Relaxed crystal structures

GaS (Pnnm), relaxed in r2SCAN:
{"group": "Pnnm", "cell": {"a": 5.939, "b": 8.403, "c": 3.628}, "sites": [["Ga", "4g", 0.0281, 0.1447, 0], ["S", "4g", 0.4196, 0.2015, 0]]}

GaS (Pnma), relaxed in r2SCAN:
{"group": "Pnma", "cell": {"a": 11.55, "b": 3.612, "c": 8.68}, "sites": [["Ga", "4c", 0.891, 0.25, 0.1996], ["Ga", "4c", 0.834, 0.25, 0.9296], ["S", "4c", 0.0967, 0.25, 0.2123], ["S", "4c", 0.6374, 0.25, 0.8654]]}

CuGa6AsS5 (P31m), relaxed in r2SCAN:
{"group": "P31m", "cell": {"a": 6.359, "c": 8.278}, "sites": [["Cu", "1a", 0, 0, 0.588], ["As", "1a", 0, 0, 0.3102], ["S", "2b", "1/3", "2/3", 0.3078], ["Ga", "3c", 0.3419, 0, 0.1867], ["Ga", "3c", 0.3388, 0, 0.8907], ["S", "3c", 0.6789, 0, 0.7555]]}

Ga3AsS3 (Pmm2), relaxed in r2SCAN:
{"group": "Pmm2", "cell": {"a": 3.797, "b": 7.598, "c": 5.477}, "sites": [["Ga", "1b", 0, 0.5, 0], ["Ga", "2h", 0.5, 0.2353, 0.5213], ["As", "1d", 0.5, 0.5, 0.2676], ["S", "1c", 0.5, 0, 0.2852], ["S", "2g", 0, 0.243, 0.7771]]}

Ga5As3S3 (Pmm2), relaxed in r2SCANh:
{"group": "Pmm2", "cell": {"a": 3.881, "b": 11.587, "c": 5.564}, "sites": [["Ga", "2g", 0, 0.3254, 0], ["Ga", "2h", 0.5, 0.1548, 0.5231], ["Ga", "1d", 0.5, 0.5, 0.4958], ["As", "2h", 0.5, 0.3234, 0.2582], ["As", "1b", 0, 0.5, 0.7553], ["S", "1c", 0.5, 0, 0.2928], ["S", "2g", 0, 0.1606, 0.7687]]}

GaS (R-3m), relaxed in HSEsol:
{"group": "R-3m", "cell": {"a": 3.573, "c": 24.165}, "sites": [["Ga", "6c", 0, 0, 0.0503], ["S", "6c", 0, 0, 0.2391]]}

GaS (P-3m1), relaxed in r2SCAN:
{"group": "P-3m1", "cell": {"a": 3.603, "c": 8.082}, "sites": [["Ga", "2c", 0, 0, 0.1509], ["S", "2d", "1/3", "2/3", 0.2824]]}
